Relaxed surfaces of Pd3Pt4 (Immm)

Miller indices refer to the conventional cell with roughly a = 2.8 Å, b = 3.9 Å, c = 19.4 Å. A slab's termination, or an adsorbate's site, needn't be the most stable one. Unless it was free, the lattice is the bulk crystal's, which may come from another functional.

A (017) slab (12 Pd and 16 Pt atoms), relaxed in RPBE:
28
Lattice="2.8072 0 0 1.4036 17.0898 0 0 0 21.1986" pbc="T T F"
Pd 2.807 6.458 7.086
Pd 1.404 9.021 7.097
Pt 2.807 11.437 7.137
Pd 2.807 16.292 7.142
Pt 2.807 1.629 7.206
Pt 1.404 3.989 7.154
Pt 1.404 13.812 7.181
Pt 2.807 4.877 9.411
Pt 1.404 7.33 9.361
Pd 2.807 9.77 9.439
Pt 2.807 0.005 9.511
Pd 1.404 2.433 9.541
Pd 1.404 12.213 9.475
Pt 2.807 14.673 9.456
Pd 1.404 5.715 11.658
Pt 2.807 8.144 11.688
Pt 1.404 10.565 11.743
Pd 2.807 13.025 11.724
Pt 1.404 0.818 11.837
Pt 2.807 3.271 11.788
Pd 1.404 15.468 11.759
Pt 1.404 4.159 14.044
Pt 2.807 6.519 13.992
Pt 2.807 11.426 14.018
Pd 2.807 1.69 14.113
Pd 1.404 8.946 14.057
Pt 1.404 13.801 14.061
Pd 2.807 16.217 14.102

A (017) slab with H added as an adsorbate (1 H, 24 Pd and 32 Pt atoms), relaxed in RPBE with the first 28 atoms held:
57
Lattice="5.6144 0 0 1.4036 17.0898 0 0 0 21.1986" pbc="T T F"
Pd 2.807 6.458 5.836
Pd 5.614 6.458 5.836
Pd 1.404 9.021 5.847
Pd 4.211 9.021 5.847
Pt 1.404 3.989 5.904
Pt 4.211 3.989 5.904
Pt 2.807 11.437 5.887
Pt 5.614 11.437 5.887
Pt 1.404 13.812 5.931
Pt 4.211 13.812 5.931
Pd 2.807 16.292 5.892
Pd 5.614 16.292 5.892
Pt 2.807 1.629 5.956
Pt 5.614 1.629 5.956
Pt 1.404 7.33 8.111
Pt 4.211 7.33 8.111
Pt 2.807 4.877 8.161
Pt 5.614 4.877 8.161
Pd 2.807 9.77 8.189
Pd 5.614 9.77 8.189
Pd 1.404 12.213 8.225
Pd 4.211 12.213 8.225
Pt 2.807 14.673 8.206
Pt 5.614 14.673 8.206
Pt 0 0.005 8.261
Pt 2.807 0.005 8.261
Pd 1.404 2.433 8.291
Pd 4.211 2.433 8.291
Pd 1.404 5.697 10.427
Pd 4.211 5.717 10.402
Pt 2.807 8.144 10.435
Pt 5.617 8.144 10.434
Pt 2.806 3.27 10.549
Pt 5.617 3.27 10.55
Pt 1.404 10.57 10.492
Pt 4.211 10.572 10.489
Pd 2.807 13.029 10.475
Pd 5.614 13.031 10.474
Pd 1.403 15.475 10.509
Pd 4.213 15.476 10.509
Pt 1.406 0.821 10.59
Pt 4.213 0.83 10.601
Pt 2.812 6.546 12.739
Pt 5.615 6.547 12.738
Pt 4.214 4.194 12.787
Pd 1.407 8.963 12.807
Pd 4.214 8.978 12.803
Pt 2.81 11.436 12.772
Pt 5.618 11.438 12.77
Pt 1.405 13.808 12.814
Pt 4.213 13.81 12.813
Pd 2.827 1.679 12.896
Pd 5.604 1.677 12.896
Pt 1.407 4.196 12.862
Pd 2.809 16.211 12.854
Pd 5.616 16.22 12.854
H 1.408 2.673 13.698

A (017) slab with H added as an adsorbate (1 H, 24 Pd and 32 Pt atoms), relaxed in RPBE with the first 28 atoms held:
57
Lattice="5.6144 0 0 1.4036 17.0898 0 0 0 21.1986" pbc="T T F"
Pd 2.807 6.458 5.836
Pd 5.614 6.458 5.836
Pd 1.404 9.021 5.847
Pd 4.211 9.021 5.847
Pt 1.404 3.989 5.904
Pt 4.211 3.989 5.904
Pt 2.807 11.437 5.887
Pt 5.614 11.437 5.887
Pt 1.404 13.812 5.931
Pt 4.211 13.812 5.931
Pd 2.807 16.292 5.892
Pd 5.614 16.292 5.892
Pt 2.807 1.629 5.956
Pt 5.614 1.629 5.956
Pt 1.404 7.33 8.111
Pt 4.211 7.33 8.111
Pt 2.807 4.877 8.161
Pt 5.614 4.877 8.161
Pd 2.807 9.77 8.189
Pd 5.614 9.77 8.189
Pd 1.404 12.213 8.225
Pd 4.211 12.213 8.225
Pt 2.807 14.673 8.206
Pt 5.614 14.673 8.206
Pt 0 0.005 8.261
Pt 2.807 0.005 8.261
Pd 1.404 2.433 8.291
Pd 4.211 2.433 8.291
Pd 1.402 5.712 10.408
Pd 4.212 5.713 10.407
Pt 2.808 8.145 10.436
Pt 5.615 8.144 10.437
Pt 2.808 3.275 10.534
Pt 5.615 3.26 10.548
Pt 1.405 10.567 10.49
Pt 4.212 10.568 10.49
Pd 2.808 13.03 10.474
Pd 5.613 13.029 10.474
Pd 1.405 15.471 10.522
Pd 4.212 15.482 10.526
Pt 1.407 0.821 10.59
Pt 4.211 0.821 10.59
Pt 2.809 6.537 12.74
Pt 5.616 6.528 12.743
Pt 1.407 4.171 12.795
Pt 4.212 4.172 12.795
Pd 1.406 8.95 12.808
Pd 4.214 8.953 12.808
Pt 2.811 11.42 12.767
Pt 5.617 11.418 12.768
Pt 1.405 13.78 12.817
Pt 4.213 13.801 12.81
Pd 2.811 1.724 12.864
Pd 5.618 1.697 12.9
Pd 2.819 16.215 12.896
Pd 5.607 16.215 12.896
H 0.003 0.04 13.623

A (017) slab with H added as an adsorbate (1 H, 24 Pd and 32 Pt atoms), relaxed in RPBE with the first 28 atoms held:
57
Lattice="5.6144 0 0 1.4036 17.0898 0 0 0 21.1986" pbc="T T F"
Pd 2.807 6.458 5.836
Pd 5.614 6.458 5.836
Pd 1.404 9.021 5.847
Pd 4.211 9.021 5.847
Pt 1.404 3.989 5.904
Pt 4.211 3.989 5.904
Pt 2.807 11.437 5.887
Pt 5.614 11.437 5.887
Pt 1.404 13.812 5.931
Pt 4.211 13.812 5.931
Pd 2.807 16.292 5.892
Pd 5.614 16.292 5.892
Pt 2.807 1.629 5.956
Pt 5.614 1.629 5.956
Pt 1.404 7.33 8.111
Pt 4.211 7.33 8.111
Pt 2.807 4.877 8.161
Pt 5.614 4.877 8.161
Pd 2.807 9.77 8.189
Pd 5.614 9.77 8.189
Pd 1.404 12.213 8.225
Pd 4.211 12.213 8.225
Pt 2.807 14.673 8.206
Pt 5.614 14.673 8.206
Pt 0 0.005 8.261
Pt 2.807 0.005 8.261
Pd 1.404 2.433 8.291
Pd 4.211 2.433 8.291
Pd 1.404 5.726 10.407
Pd 4.212 5.727 10.407
Pt 2.809 8.156 10.436
Pt 5.616 8.164 10.436
Pt 2.808 3.28 10.537
Pt 5.616 3.281 10.536
Pt 1.414 10.585 10.512
Pt 4.203 10.585 10.513
Pd 2.808 13.009 10.509
Pd 5.615 13.035 10.474
Pd 1.407 15.472 10.505
Pd 4.21 15.472 10.505
Pt 1.406 0.828 10.584
Pt 4.214 0.828 10.584
Pt 2.81 6.539 12.74
Pt 5.618 6.535 12.743
Pt 1.408 4.178 12.795
Pt 4.214 4.177 12.793
Pd 1.405 8.963 12.805
Pd 4.216 8.963 12.806
Pt 5.618 11.44 12.758
Pt 1.402 13.835 12.811
Pt 4.217 13.835 12.811
Pd 5.617 16.247 12.846
Pd 2.813 1.71 12.864
Pd 5.62 1.712 12.861
Pt 2.811 11.443 12.916
Pd 2.809 16.246 12.851
H 2.812 11.41 14.471
